Relaxed crystal structures

MgCr2O7 (R-3m), relaxed in r2SCAN:
{"group": "R-3m", "cell": {"a": 5.531, "c": 20.753}, "sites": [["Mg", "3a", 0, 0, 0], ["Cr", "6c", 0, 0, 0.4164], ["O", "3b", 0, 0, 0.5], ["O", "18h", 0.1748, 0.3496, 0.0577]]}

MgTiMoO6 (P3), relaxed in r2SCAN:
{"group": "P3", "cell": {"a": 5.03, "c": 4.528}, "sites": [["Mg", "1a", 0, 0, 0], ["Ti", "1b", "1/3", "2/3", 0.415], ["Mo", "1c", "2/3", "1/3", 0.5354], ["O", "3d", 0.3565, 0.0097, 0.2491], ["O", "3d", 0.6519, 0.0043, 0.7131]]}

MgPtMoO6 (P312), relaxed in r2SCAN:
{"group": "P312", "cell": {"a": 5.03, "c": 4.571}, "sites": [["Mg", "1a", 0, 0, 0], ["Pt", "1d", "1/3", "2/3", 0.5], ["Mo", "1f", "2/3", "1/3", 0.5], ["O", "6l", 0.3525, 0.0143, 0.2638]]}

MgTiMoO6 (P312), relaxed in r2SCAN:
{"group": "P312", "cell": {"a": 5.02, "c": 4.498}, "sites": [["Mg", "1a", 0, 0, 0], ["Ti", "1d", "1/3", "2/3", 0.5], ["Mo", "1f", "2/3", "1/3", 0.5], ["O", "6l", 0.3553, 0.006, 0.2688]]}

MgCd4O5 (C2/m), relaxed in r2SCAN:
{"group": "C2/m", "cell": {"a": 10.864, "b": 3.249, "c": 8.039, "beta": 119.69}, "sites": [["Mg", "2a", 0, 0, 0], ["Cd", "4i", 0.1981, 0, 0.8054], ["Cd", "4i", 0.3974, 0, 0.6011], ["O", "4i", 0.1919, 0, 0.2836], ["O", "4i", 0.4101, 0, 0.0895], ["O", "2c", 0, 0, 0.5]]}

MgV2O6 (C2/m), relaxed in r2SCAN:
{"group": "C2/m", "cell": {"a": 9.731, "b": 3.462, "c": 6.994, "beta": 98.66}, "sites": [["Mg", "2a", 0, 0, 0], ["V", "4i", 0.2521, 0, 0.6902], ["O", "4i", 0.1033, 0, 0.7693], ["O", "4i", 0.379, 0, 0.8816], ["O", "4i", 0.222, 0, 0.392]]}
